Relaxed structures from a DFT study of these cases:
- O in place of one Si atom in the top plane of the Ru/Si-terminated CsCl-type RuSi(110) surface
- O in place of one Si atom 2.1 Å below the Ru/Si-terminated CsCl-type RuSi(110) surface
- O in place of one Si atom 4.2 Å below the Ru/Si-terminated CsCl-type RuSi(110) surface

They can include metastable forms, forms that only their symmetry keeps from distorting, and reference structures, such as a clean host or a free molecule. Many lattices were held, and may come from another functional. Learned potentials proposed many of the starting structures, and made any amorphous part.

A slab (1 O, 36 Ru and 35 Si atoms), relaxed in rev-vdW-DF2 with the first 24 atoms held:
72
Lattice="8.7915 0 0 -2.9305 8.2887 0 0 0 23.9" pbc="T T F"
Ru 4.396 0 5.5
Si 1.954 0.691 5.5
Ru -0.488 1.381 5.5
Si 5.861 2.072 5.5
Ru 3.419 2.763 5.5
Si 0.977 3.454 5.5
Ru -1.465 4.144 5.5
Si 4.884 4.835 5.5
Ru 2.442 5.526 5.5
Si 0 6.216 5.5
Ru -2.442 6.907 5.5
Si 3.907 7.598 5.5
Si 0 0 7.572
Ru 6.349 0.691 7.572
Si 3.907 1.381 7.572
Ru 1.465 2.072 7.572
Si -0.977 2.763 7.572
Ru 5.373 3.454 7.572
Si 2.93 4.144 7.572
Ru 0.488 4.835 7.572
Si -1.954 5.526 7.572
Ru 4.396 6.216 7.572
Si 1.954 6.907 7.572
Ru -0.489 7.598 7.572
Ru 4.403 0.005 9.62
Si 1.954 0.692 9.644
Ru -0.487 1.381 9.625
Si 5.867 2.077 9.648
Ru 3.421 2.765 9.618
Si 0.972 3.452 9.648
Ru -1.461 4.148 9.62
Si 4.885 4.838 9.647
Ru 2.43 5.522 9.623
Si -0.006 6.217 9.648
Ru 6.341 6.908 9.624
Si 3.907 7.597 9.646
Ru 6.358 0.688 11.694
Si 3.912 1.38 11.718
Ru 1.476 2.073 11.685
Ru 5.387 3.46 11.678
Si 2.934 4.139 11.717
Ru 0.471 4.83 11.702
Si 6.826 5.542 11.737
Ru 4.367 6.208 11.685
Si 1.95 6.9 11.713
Ru -0.479 7.605 11.669
Si -2.922 8.278 11.726
Si -0.972 2.751 11.751
Ru -0.475 1.415 13.721
Ru 3.457 2.758 13.693
Ru 7.298 4.153 13.743
Ru 2.422 5.499 13.725
Ru 6.34 6.914 13.664
Ru 1.464 8.266 13.694
Si 5.856 2.071 13.819
Si 0.98 3.463 13.822
Si 4.876 4.844 13.846
Si -0.013 6.217 13.823
Si 1.926 0.705 13.876
Si 3.931 7.636 13.858
Ru 6.265 0.695 15.75
Ru 4.334 6.217 15.738
Ru -0.464 7.591 15.729
Ru 1.587 2.17 15.761
Ru 5.371 3.444 15.785
Ru 0.448 4.824 15.772
Si 3.92 1.279 15.885
Si -0.92 2.646 15.893
Si 2.932 4.214 15.9
Si 1.926 6.901 15.859
Si 6.903 5.241 16.099
O 6.392 6.752 16.575

A slab (1 O, 36 Ru and 35 Si atoms), relaxed in rev-vdW-DF2 with the first 24 atoms held:
72
Lattice="8.7915 0 0 -2.9305 8.2887 0 0 0 23.9" pbc="T T F"
Ru 4.396 0 5.5
Si 1.954 0.691 5.5
Ru -0.488 1.381 5.5
Si 5.861 2.072 5.5
Ru 3.419 2.763 5.5
Si 0.977 3.454 5.5
Ru -1.465 4.144 5.5
Si 4.884 4.835 5.5
Ru 2.442 5.526 5.5
Si 0 6.216 5.5
Ru -2.442 6.907 5.5
Si 3.907 7.598 5.5
Si 0 0 7.572
Ru 6.349 0.691 7.572
Si 3.907 1.381 7.572
Ru 1.465 2.072 7.572
Si -0.977 2.763 7.572
Ru 5.373 3.454 7.572
Si 2.93 4.144 7.572
Ru 0.488 4.835 7.572
Si -1.954 5.526 7.572
Ru 4.396 6.216 7.572
Si 1.954 6.907 7.572
Ru -0.489 7.598 7.572
Ru 4.407 0.003 9.622
Si 1.949 0.686 9.645
Ru -0.484 1.379 9.628
Si 5.872 2.075 9.645
Ru 3.417 2.758 9.634
Ru -1.458 4.143 9.618
Si 4.893 4.838 9.644
Ru 2.439 5.522 9.627
Si -0.009 6.216 9.644
Ru 6.336 6.901 9.616
Si 3.91 7.598 9.644
Si 0.969 3.448 9.65
Si 0.005 0.002 11.73
Ru 6.368 0.689 11.697
Si 3.898 1.388 11.705
Ru 1.452 2.058 11.709
Ru 5.405 3.461 11.685
Si 2.932 4.161 11.703
Ru 0.478 4.825 11.69
Ru 4.386 6.215 11.695
Si 1.941 6.915 11.711
Ru -0.503 7.588 11.656
Si -0.968 2.745 11.774
Si -1.955 5.542 11.755
Ru 4.35 0.021 13.641
Ru 3.435 2.799 13.67
Ru 2.414 5.556 13.704
Ru -2.43 6.907 13.716
Ru -0.502 1.419 13.795
Si 5.827 2.072 13.801
Si 0.996 3.478 13.8
Ru -1.448 4.163 13.771
Si 4.888 4.85 13.814
Si 0.009 6.22 13.834
Si 3.948 7.622 13.845
Si 1.926 0.7 13.902
Ru 6.117 0.603 15.742
Ru 5.366 3.468 15.748
Ru 4.334 6.212 15.737
Ru 1.623 2.23 15.754
Ru 0.559 4.799 15.795
Ru -0.399 7.588 15.756
Si 3.874 1.44 15.871
Si 7.551 2.51 15.926
Si 3.015 4.221 15.862
Si -1.968 5.582 15.878
Si 1.887 6.79 15.922
O -0.018 3.015 16.921

A slab (1 O, 36 Ru and 35 Si atoms), relaxed in rev-vdW-DF2 with the first 24 atoms held:
72
Lattice="8.7915 0 0 -2.9305 8.2887 0 0 0 23.9" pbc="T T F"
Ru 4.396 0 5.5
Si 1.954 0.691 5.5
Ru -0.488 1.381 5.5
Si 5.861 2.072 5.5
Ru 3.419 2.763 5.5
Si 0.977 3.454 5.5
Ru -1.465 4.144 5.5
Si 4.884 4.835 5.5
Ru 2.442 5.526 5.5
Si 0 6.216 5.5
Ru -2.442 6.907 5.5
Si 3.907 7.598 5.5
Si 0 0 7.572
Ru 6.349 0.691 7.572
Si 3.907 1.381 7.572
Ru 1.465 2.072 7.572
Si -0.977 2.763 7.572
Ru 5.373 3.454 7.572
Si 2.93 4.144 7.572
Ru 0.488 4.835 7.572
Si -1.954 5.526 7.572
Ru 4.396 6.216 7.572
Si 1.954 6.907 7.572
Ru -0.489 7.598 7.572
Si 1.951 0.691 9.644
Ru -0.474 1.385 9.617
Si 5.87 2.072 9.645
Ru 3.423 2.766 9.626
Si 0.969 3.45 9.643
Ru 7.32 4.143 9.618
Ru 2.444 5.529 9.634
Si -0.01 6.213 9.645
Ru 6.346 6.908 9.628
Si 3.912 7.602 9.645
Ru 1.454 8.284 9.622
Si 4.892 4.84 9.65
Si 8.786 -0.001 11.73
Ru 6.364 0.699 11.656
Si 3.919 1.378 11.71
Ru 1.477 2.072 11.694
Ru 5.384 3.463 11.692
Si 2.928 4.13 11.703
Ru 0.456 4.826 11.684
Ru 4.408 6.229 11.709
Si 1.962 6.905 11.705
Ru -0.506 7.598 11.697
Si 7.816 2.75 11.753
Si 6.828 5.546 11.775
Ru 1.506 8.279 13.643
Ru 8.29 1.388 13.713
Ru 3.443 2.743 13.703
Ru 2.421 5.501 13.67
Si 1.913 0.668 13.845
Si 5.852 2.071 13.833
Si 0.973 3.44 13.814
Ru 7.306 4.133 13.774
Si 4.864 4.813 13.8
Si 0.033 6.216 13.801
Ru -2.432 6.876 13.794
Si 3.933 7.59 13.903
Ru 1.528 2.075 15.736
Ru 0.496 4.818 15.749
Ru -0.257 7.682 15.741
Ru 6.265 0.702 15.755
Ru 5.299 3.488 15.794
Ru 4.238 6.059 15.755
Si 3.977 1.492 15.915
Si 7.831 2.707 15.879
Si 2.846 4.066 15.862
Si -1.692 5.774 15.922
Si 1.987 6.85 15.875
O 5.878 5.273 16.921

A slab (1 O, 36 Ru and 35 Si atoms), relaxed in rev-vdW-DF2 with the first 24 atoms held:
72
Lattice="8.7915 0 0 -2.9305 8.2887 0 0 0 23.9" pbc="T T F"
Ru 4.396 0 5.5
Si 1.954 0.691 5.5
Ru -0.488 1.381 5.5
Si 5.861 2.072 5.5
Ru 3.419 2.763 5.5
Si 0.977 3.454 5.5
Ru -1.465 4.144 5.5
Si 4.884 4.835 5.5
Ru 2.442 5.526 5.5
Si 0 6.216 5.5
Ru -2.442 6.907 5.5
Si 3.907 7.598 5.5
Si 0 0 7.572
Ru 6.349 0.691 7.572
Si 3.907 1.381 7.572
Ru 1.465 2.072 7.572
Si -0.977 2.763 7.572
Ru 5.373 3.454 7.572
Si 2.93 4.144 7.572
Ru 0.488 4.835 7.572
Si -1.954 5.526 7.572
Ru 4.396 6.216 7.572
Si 1.954 6.907 7.572
Ru -0.489 7.598 7.572
Ru 4.399 0.003 9.634
Si 1.959 0.696 9.629
Ru -0.471 1.393 9.638
Ru 3.416 2.763 9.629
Ru -1.466 4.145 9.63
Ru 2.45 5.526 9.641
Ru -2.43 6.902 9.643
Si 3.859 7.584 9.608
Si 5.845 2.079 9.652
Si 0.98 3.459 9.668
Si 4.886 4.825 9.654
Si 0.008 6.213 9.666
Si 5.63 8.203 11.496
Ru 6.352 0.708 11.704
Ru 1.502 2.155 11.699
Si 7.796 2.789 11.749
Ru 5.37 3.454 11.689
Si 2.919 4.136 11.748
Ru 0.48 4.834 11.698
Ru 4.391 6.206 11.732
Si 1.951 6.901 11.744
Ru -0.408 7.564 11.687
Si 3.894 1.399 11.826
Si 6.84 5.498 11.751
O 0.897 0.314 12.724
Ru 4.444 0.006 13.743
Ru 2.42 5.516 13.735
Ru 8.255 1.447 13.827
Ru 3.463 2.807 13.764
Ru 7.317 4.14 13.76
Ru 6.344 6.816 13.823
Si 5.865 2.094 13.893
Si 1.04 3.427 13.904
Si 4.878 4.802 13.882
Si 0.03 6.282 13.895
Si 3.848 7.602 13.867
Ru 6.371 0.692 15.819
Si 3.869 1.352 15.82
Ru 1.483 2.101 15.827
Ru 5.391 3.465 15.844
Ru 0.475 4.84 15.792
Ru 4.369 6.229 15.788
Ru -0.48 7.587 15.816
Si 0.075 0.034 15.957
Si -0.949 2.745 15.981
Si 2.928 4.165 15.975
Si 6.824 5.56 15.968
Si 1.933 6.918 15.99

A slab (1 O, 36 Ru and 35 Si atoms), relaxed in rev-vdW-DF2 with the first 24 atoms held:
72
Lattice="8.7915 0 0 -2.9305 8.2887 0 0 0 23.9" pbc="T T F"
Ru 4.396 0 5.5
Si 1.954 0.691 5.5
Ru -0.488 1.381 5.5
Si 5.861 2.072 5.5
Ru 3.419 2.763 5.5
Si 0.977 3.454 5.5
Ru -1.465 4.144 5.5
Si 4.884 4.835 5.5
Ru 2.442 5.526 5.5
Si 0 6.216 5.5
Ru -2.442 6.907 5.5
Si 3.907 7.598 5.5
Si 0 0 7.572
Ru 6.349 0.691 7.572
Si 3.907 1.381 7.572
Ru 1.465 2.072 7.572
Si -0.977 2.763 7.572
Ru 5.373 3.454 7.572
Si 2.93 4.144 7.572
Ru 0.488 4.835 7.572
Si -1.954 5.526 7.572
Ru 4.396 6.216 7.572
Si 1.954 6.907 7.572
Ru -0.489 7.598 7.572
Ru 4.398 0.007 9.621
Si 1.954 0.689 9.636
Ru 8.294 1.377 9.617
Ru 3.434 2.766 9.623
Si 0.984 3.436 9.645
Ru -1.464 4.146 9.625
Si 4.882 4.836 9.648
Ru 2.436 5.523 9.627
Ru 6.344 6.911 9.627
Si 5.858 2.077 9.653
Si -0.008 6.238 9.653
Si 3.906 7.607 9.651
Ru 1.478 2.039 11.599
Ru 6.334 0.709 11.681
Si 7.799 2.773 11.714
Ru 5.378 3.479 11.695
Si 2.936 4.158 11.716
Ru 0.494 4.803 11.676
Si 6.83 5.526 11.728
Ru 4.383 6.241 11.682
Si 1.953 6.913 11.727
Ru -0.472 7.555 11.674
Si 3.896 1.319 11.765
Si -2.876 8.251 11.764
Ru 8.243 1.347 13.707
Ru 3.504 2.775 13.721
Ru 7.312 4.142 13.741
Ru 2.464 5.533 13.722
Si 5.883 2.09 13.847
Si 0.848 3.829 13.843
Si 4.853 4.876 13.847
Ru 6.303 6.868 13.753
Ru 1.514 8.285 13.765
O 1.433 2.198 13.893
Si -0.077 6.416 13.877
Si 3.881 7.647 13.851
Ru 6.368 0.755 15.808
Ru 5.366 3.503 15.778
Ru 0.472 4.923 15.812
Ru 4.337 6.257 15.794
Ru -0.511 7.626 15.844
Si 3.895 1.325 15.887
Ru 1.458 2.107 15.903
Si -2.888 8.26 15.874
Si -0.986 2.859 16.009
Si 2.9 4.192 15.984
Si 6.794 5.561 15.991
Si 1.943 7.004 16.014

A slab (1 O, 36 Ru and 35 Si atoms), relaxed in rev-vdW-DF2 with the first 24 atoms held:
72
Lattice="8.7915 0 0 -2.9305 8.2887 0 0 0 23.9" pbc="T T F"
Ru 4.396 0 5.5
Si 1.954 0.691 5.5
Ru -0.488 1.381 5.5
Si 5.861 2.072 5.5
Ru 3.419 2.763 5.5
Si 0.977 3.454 5.5
Ru -1.465 4.144 5.5
Si 4.884 4.835 5.5
Ru 2.442 5.526 5.5
Si 0 6.216 5.5
Ru -2.442 6.907 5.5
Si 3.907 7.598 5.5
Si 0 0 7.572
Ru 6.349 0.691 7.572
Si 3.907 1.381 7.572
Ru 1.465 2.072 7.572
Si -0.977 2.763 7.572
Ru 5.373 3.454 7.572
Si 2.93 4.144 7.572
Ru 0.488 4.835 7.572
Si -1.954 5.526 7.572
Ru 4.396 6.216 7.572
Si 1.954 6.907 7.572
Ru -0.489 7.598 7.572
Ru 4.394 0.004 9.616
Si 1.957 0.693 9.649
Ru 8.302 1.379 9.625
Si 5.854 2.069 9.648
Ru 3.429 2.762 9.617
Ru 7.317 4.142 9.619
Si 4.882 4.835 9.639
Ru 2.445 5.528 9.612
Ru 6.345 6.911 9.622
Si 3.91 7.601 9.646
Si 0.987 3.443 9.663
Si -0.005 6.233 9.664
Ru 6.337 0.689 11.673
Ru 1.474 2.102 11.661
Si -0.97 2.766 11.702
Ru 5.362 3.445 11.69
Si 2.93 4.145 11.713
Ru 0.492 4.842 11.661
Si 6.837 5.52 11.702
Ru 4.394 6.223 11.674
Si 1.946 6.915 11.714
Ru -0.481 7.579 11.667
Si 0.056 0.02 11.773
Si 3.843 1.359 11.797
Ru 8.277 1.396 13.704
Ru -1.425 4.154 13.677
Ru 2.413 5.519 13.691
Ru 6.312 6.85 13.718
Ru 4.43 0.007 13.77
Si 5.935 2.084 13.795
Ru 3.459 2.799 13.774
Si 1.01 3.374 13.787
Si 4.878 4.841 13.8
Si -0.034 6.307 13.789
Si 3.869 7.596 13.798
Ru 5.458 3.511 15.748
Ru 0.478 4.844 15.704
Si 5.837 8.248 15.739
Ru 6.399 0.685 15.776
Si 4.133 1.487 15.817
Ru 1.368 2.061 15.776
Ru 4.334 6.197 15.756
Ru -0.58 7.569 15.774
Si -0.963 2.751 15.903
Si 2.908 4.129 15.871
Si -1.971 5.593 15.912
Si 1.924 6.914 15.887
O 2.861 1.026 16.824

A slab (1 O, 36 Ru and 35 Si atoms), relaxed in rev-vdW-DF2 with the first 24 atoms held:
72
Lattice="8.7915 0 0 -2.9305 8.2887 0 0 0 23.9" pbc="T T F"
Ru 4.396 0 5.5
Si 1.954 0.691 5.5
Ru -0.488 1.381 5.5
Si 5.861 2.072 5.5
Ru 3.419 2.763 5.5
Si 0.977 3.454 5.5
Ru -1.465 4.144 5.5
Si 4.884 4.835 5.5
Ru 2.442 5.526 5.5
Si 0 6.216 5.5
Ru -2.442 6.907 5.5
Si 3.907 7.598 5.5
Si 0 0 7.572
Ru 6.349 0.691 7.572
Si 3.907 1.381 7.572
Ru 1.465 2.072 7.572
Si -0.977 2.763 7.572
Ru 5.373 3.454 7.572
Si 2.93 4.144 7.572
Ru 0.488 4.835 7.572
Si -1.954 5.526 7.572
Ru 4.396 6.216 7.572
Si 1.954 6.907 7.572
Ru -0.489 7.598 7.572
Si 1.954 0.687 9.639
Ru -0.489 1.383 9.619
Si 5.859 2.086 9.637
Ru 3.429 2.737 9.59
Si 1.05 3.481 9.642
Ru 7.322 4.147 9.614
Ru 2.435 5.554 9.591
Si 0.004 6.219 9.637
Ru 6.343 6.896 9.609
Si 3.91 7.593 9.641
Ru 1.463 8.287 9.629
Si 4.813 4.809 9.717
Ru 6.338 0.692 11.677
Si 3.927 1.438 11.669
Ru 1.462 2 11.651
Si 7.762 2.768 11.719
Ru 5.406 3.451 11.709
Ru 0.443 4.886 11.651
Si -1.944 5.533 11.707
Ru 4.426 6.256 11.705
Si 2.005 6.882 11.671
Ru -0.499 7.592 11.678
Si 5.861 8.271 11.708
O 1.831 3.754 12.876
Ru 4.392 0.007 13.703
Ru 8.283 1.355 13.698
Ru 7.31 4.172 13.737
Si 4.844 4.84 13.748
Si 1.931 0.662 13.846
Si 5.864 2.067 13.819
Ru 3.457 2.691 13.76
Ru 2.425 5.616 13.754
Si -0.03 6.236 13.847
Ru -2.437 6.912 13.753
Si 3.888 7.595 13.814
Si 0.692 3.351 14.104
Ru 5.338 3.471 15.741
Ru 4.381 6.189 15.742
Ru 6.354 0.701 15.762
Ru 1.424 2.035 15.828
Ru 0.473 4.854 15.829
Ru -0.462 7.608 15.785
Si 3.899 1.408 15.883
Si 6.82 5.543 15.941
Si 1.974 6.904 15.883
Si 5.852 8.224 15.937
Si 2.899 4.122 16.012
Si 7.739 2.804 16.089

A slab (1 O, 36 Ru and 35 Si atoms), relaxed in rev-vdW-DF2 with the first 24 atoms held:
72
Lattice="8.7915 0 0 -2.9305 8.2887 0 0 0 23.9" pbc="T T F"
Ru 4.396 0 5.5
Si 1.954 0.691 5.5
Ru -0.488 1.381 5.5
Si 5.861 2.072 5.5
Ru 3.419 2.763 5.5
Si 0.977 3.454 5.5
Ru -1.465 4.144 5.5
Si 4.884 4.835 5.5
Ru 2.442 5.526 5.5
Si 0 6.216 5.5
Ru -2.442 6.907 5.5
Si 3.907 7.598 5.5
Si 0 0 7.572
Ru 6.349 0.691 7.572
Si 3.907 1.381 7.572
Ru 1.465 2.072 7.572
Si -0.977 2.763 7.572
Ru 5.373 3.454 7.572
Si 2.93 4.144 7.572
Ru 0.488 4.835 7.572
Si -1.954 5.526 7.572
Ru 4.396 6.216 7.572
Si 1.954 6.907 7.572
Ru -0.489 7.598 7.572
Ru 3.409 2.805 9.54
Ru 4.379 0.033 9.604
Si 1.937 0.685 9.635
Ru -0.487 1.382 9.634
Si 5.875 2.074 9.634
Ru -1.462 4.138 9.626
Ru 2.428 5.574 9.605
Ru 6.352 6.896 9.624
Si 0.986 3.527 9.696
Si 4.827 4.889 9.695
Si 0.002 6.215 9.657
Si 3.914 7.596 9.657
Ru 6.349 0.715 11.683
Si 4.022 1.032 11.711
Ru 1.352 2.073 11.743
O 3.442 2.648 11.738
Si 7.792 2.764 11.733
Ru 5.44 3.517 11.712
Ru 0.448 4.86 11.73
Si -1.923 5.497 11.742
Ru 4.434 6.264 11.739
Ru -0.525 7.615 11.69
Si 5.868 8.259 11.735
Si 2.028 6.737 11.76
Ru 8.268 1.301 13.736
Ru 1.464 8.263 13.729
Ru 3.397 2.768 13.845
Si 0.981 3.512 13.824
Ru 7.34 4.082 13.76
Si 4.843 4.863 13.825
Ru 2.448 5.54 13.828
Ru -2.376 6.857 13.76
Si 1.945 0.651 13.865
Si 5.87 2.04 13.861
Si 0.007 6.187 13.869
Si 3.923 7.575 13.864
Ru 6.293 0.655 15.79
Ru 1.401 2.06 15.758
Ru 5.371 3.453 15.77
Ru 0.471 4.804 15.807
Ru 4.466 6.222 15.8
Ru -0.437 7.6 15.798
Si 8.785 0.013 15.949
Si 3.871 1.417 15.928
Si 1.994 6.804 15.948
Si 7.781 2.743 15.963
Si 2.933 4.133 15.974
Si -1.931 5.501 15.964
